Relaxed structures: P63/mmc Sr(10-11) on Pnma NiGe(001)

2 cells of Sr(10-11) on 4 of NiGe(001), with [11-2-3] along [1-20]; the film is strained by +4.9% and +1.4% in the plane and −2.8% along its normal. The learned potential PET-MAD placed the film on the substrate, for up to three pairs of terminations. DFT then relaxed up to 6 Å on each side of the interface, with the rest of the substrate held and the rest of the film rigid, and the same atoms of each slab alone.

The interface (Ge32Ni32Sr16), relaxed in r2SCAN+rVV10:
80
Lattice="6.8514 5.3152 0 -6.8514 5.3152 0 0 0 35.84" pbc="T T F"
Ge 0.861 1.619 6.815
Ge -2.564 6.934 6.815
Ge 0.861 6.934 6.815
Ge 4.287 6.934 6.815
Ni -4.279 5.44 7.365
Ni -0.854 5.44 7.365
Ni 2.572 5.44 7.365
Ni 5.998 5.44 7.365
Ni -0.854 2.711 7.945
Ni 2.572 2.711 7.945
Ni -0.854 8.026 7.945
Ni 2.572 8.026 7.945
Ge -2.566 4.287 8.467
Ge 0.859 4.287 8.467
Ge 4.285 4.287 8.467
Ge 0.859 9.603 8.467
Ge -0.853 1.052 9.573
Ge -4.279 6.367 9.573
Ge -0.853 6.367 9.573
Ge 2.572 6.367 9.573
Ni -2.568 2.647 10.144
Ni 0.858 2.647 10.144
Ni -2.568 7.962 10.144
Ni 0.858 7.962 10.144
Ni -5.992 5.281 10.793
Ni -2.567 5.281 10.793
Ni 0.859 5.281 10.793
Ni 4.285 5.281 10.793
Ge -4.281 3.677 11.425
Ge -0.856 3.677 11.425
Ge 2.57 3.677 11.425
Ge -0.856 8.993 11.425
Ge 4.27 6.818 12.438
Ge 0.881 1.671 12.452
Ge -2.545 6.792 12.462
Ge 0.858 7.021 12.452
Ni -4.403 5.314 13.133
Ni -0.674 5.307 13.125
Ni 2.421 5.342 13.092
Ni 6.164 5.312 13.12
Ni -0.99 2.664 13.597
Ni -0.977 8.027 13.61
Ni 2.731 2.648 13.698
Ni 2.7 8.019 13.706
Ge 4.293 4.37 14.225
Ge 0.882 3.963 14.293
Ge -2.525 4.356 14.284
Ge 0.865 9.386 14.467
Ge 2.712 6.327 15.399
Ge -4.135 6.258 15.467
Ge -0.58 1.525 15.574
Ge -0.682 6.926 15.614
Ni -2.621 2.718 15.981
Ni -2.698 8.096 15.977
Ni 1.421 2.745 16.247
Ni 0.719 5.243 16.227
Ni 4.759 5.28 16.346
Ni -2.073 5.25 16.416
Ni 1.371 8.019 16.358
Ni -6.077 5.256 16.539
Ge -0.66 3.541 17.315
Ge 2.738 4.448 17.263
Ge -3.968 4.181 17.431
Ge -0.814 8.899 17.401
Sr -3.446 7.182 18.69
Sr 0.315 5.987 18.917
Sr 4.341 6.892 18.912
Sr 0.882 9.709 19.761
Sr 0.715 2.478 22.089
Sr -2.628 4.969 22.131
Sr 4.813 4.005 22.566
Sr 1.527 6.762 22.797
Sr -2.083 2.143 25.296
Sr -5.509 4.801 25.296
Sr 2.019 3.896 25.809
Sr -1.407 6.553 25.809
Sr 5.315 4.616 28.469
Sr 1.889 7.273 28.469
Sr -0.857 3.708 28.925
Sr -4.283 6.366 28.925

The strained slab of P63/mmc Sr(10-11) alone (Sr16), relaxed in r2SCAN+rVV10:
16
Lattice="6.8514 5.3152 0 -6.8514 5.3152 0 0 0 23.04" pbc="T T F"
Sr 0.25 5.176 6.541
Sr -3.18 7.831 6.537
Sr 4.35 6.919 6.992
Sr 0.92 9.574 6.993
Sr 0.789 2.328 9.653
Sr -2.635 4.988 9.652
Sr 4.897 4.085 10.166
Sr 1.476 6.744 10.172
Sr -2.075 2.167 12.875
Sr -5.501 4.825 12.875
Sr 2.026 3.92 13.388
Sr -1.399 6.578 13.388
Sr 5.323 4.64 16.048
Sr 1.897 7.298 16.048
Sr -0.85 3.733 16.503
Sr -4.275 6.39 16.503
